Relaxed surfaces of NdPtSb (F-43m)

Miller indices refer to the conventional cell with roughly a = 6.7 Å. A slab's termination, or an adsorbate's site, needn't be the most stable one. Unless it was free, the lattice is the bulk crystal's, which may come from another functional.

A (100) slab (10 Nd, 10 Pt and 10 Sb atoms), relaxed in r2SCAN:
30
Lattice="6.7309 0 0 0 6.7309 0 0 0 32.3473" pbc="T T F"
Pt 1.683 5.048 8.417
Nd 6.61 0.121 9.445
Nd 3.487 3.244 9.445
Sb 3.388 0.023 9.454
Sb 6.708 3.342 9.454
Pt 1.683 1.683 11.147
Pt 5.048 5.048 11.147
Sb 6.721 0.009 12.797
Nd 0.011 3.376 12.814
Sb 3.375 3.356 12.797
Nd 3.354 6.72 12.814
Pt 5.048 1.683 14.477
Pt 1.683 5.048 14.505
Sb 3.366 0 16.174
Nd 6.727 0 16.174
Sb 0 3.365 16.174
Nd 3.369 3.365 16.174
Pt 1.683 1.683 17.842
Pt 5.048 5.048 17.87
Nd 3.354 0.011 19.533
Nd 0.011 3.355 19.533
Sb 3.375 3.375 19.55
Sb 6.721 6.722 19.55
Pt 5.048 1.683 21.2
Pt 1.683 5.048 21.201
Sb 6.708 3.388 22.894
Nd 3.487 3.486 22.902
Nd 6.61 6.61 22.902
Sb 3.388 6.708 22.894
Pt 1.683 1.683 23.93

A (100) slab (5 Nd, 5 Pt and 5 Sb atoms), relaxed in r2SCAN with the first 6 atoms held:
15
Lattice="4.7595 0 0 0 4.7595 0 0 0 30.6646" pbc="T T F"
Nd 0 0 12.808
Sb 2.38 2.38 12.808
Pt 0 2.38 14.491
Sb 0 0 16.174
Nd 2.38 2.38 16.174
Pt 2.38 0 17.856
Pt 0 2.38 8.173
Sb 0 0 9.342
Nd 2.38 2.38 9.5
Pt 2.38 0 11.178
Nd 0 0 19.533
Sb 2.38 2.38 19.542
Pt 0 2.38 21.188
Sb 0 0 22.889
Nd 2.38 2.38 22.887

A (110) slab (7 Nd, 7 Pt and 7 Sb atoms), relaxed in r2SCAN:
21
Lattice="4.7595 0 0 0 6.7309 0 0 0 29.7984" pbc="T T F"
Sb 0 3.319 7.678
Nd 0 6.68 7.726
Pt 2.38 1.634 8.013
Nd 2.38 3.374 10.13
Pt 0 5.138 10.115
Sb 2.38 6.688 10.115
Nd 0 0.028 12.515
Pt 2.38 1.693 12.536
Sb 0 3.388 12.519
Sb 2.38 0.007 14.899
Nd 2.38 3.38 14.899
Pt 0 5.084 14.899
Nd 0 0.028 17.284
Pt 2.38 1.693 17.262
Sb 0 3.388 17.279
Nd 2.38 3.374 19.668
Pt 0 5.138 19.683
Sb 2.38 6.688 19.683
Pt 2.38 1.634 21.786
Sb 0 3.319 22.12
Nd 0 6.68 22.072

A (210) slab (10 Nd, 10 Pt and 10 Sb atoms), relaxed in r2SCAN with the first 12 atoms held:
30
Lattice="6.7309 0 0 -3.3655 7.5254 0 0 0 29.8182" pbc="T T F"
Pt -1.683 3.763 12.275
Nd 0 1.505 13.028
Sb 3.365 1.505 13.028
Pt 1.683 6.773 13.78
Sb 0 4.515 14.533
Nd 3.365 4.515 14.533
Pt 1.683 2.258 15.285
Sb 0 0 16.038
Nd 3.365 0 16.038
Pt -1.683 5.268 16.79
Nd 0 3.01 17.543
Sb 3.365 3.01 17.543
Pt 5.134 1.813 8.232
Sb 0.072 7.289 8.326
Nd -3.151 7.371 8.499
Pt 1.73 5.313 9.502
Sb 0.096 3.028 9.908
Nd 3.395 2.938 10.028
Pt 1.645 0.739 10.806
Nd 0.018 6.017 11.516
Sb 3.425 5.99 11.525
Pt 4.978 0.786 18.333
Nd 3.366 6.044 19.034
Sb 0.054 6.057 19.06
Pt 1.656 3.772 19.761
Sb 0.096 1.494 20.588
Nd 3.476 1.628 20.661
Pt -1.625 6.721 21.053
Nd -0.094 4.386 21.942
Sb 3.293 4.621 22.05

A (310) slab (10 Nd, 10 Pt and 10 Sb atoms), relaxed in r2SCAN:
30
Lattice="6.7309 0 0 0 10.6425 0 0 0 25.0983" pbc="T T F"
Nd 6.64 0.091 7.824
Sb 3.262 10.501 7.762
Pt 1.796 5.001 8.28
Nd 3.534 2.931 8.769
Sb 0.035 3.092 8.811
Pt 5.047 8.654 9.054
Sb 3.471 6.392 9.764
Nd 0.012 6.363 9.871
Pt 1.598 1.031 9.955
Pt 5.045 4.231 10.928
Sb 0.005 9.583 10.957
Nd 3.324 9.56 10.977
Sb 3.347 2.124 12.024
Pt 1.609 7.437 12.012
Nd 6.707 2.131 12.088
Nd 3.342 5.318 13.01
Pt 4.974 0.013 13.087
Sb 6.712 5.326 13.075
Sb 3.371 8.509 14.141
Nd 6.689 8.533 14.121
Pt 1.679 3.219 14.17
Pt 4.964 6.419 15.143
Nd 3.377 1.087 15.227
Sb 0.105 1.058 15.334
Pt 1.682 9.439 16.044
Sb 3.401 4.358 16.287
Nd 0.168 4.519 16.33
Pt 5.162 2.449 16.818
Nd 3.275 7.359 17.274
Sb 6.628 7.591 17.336
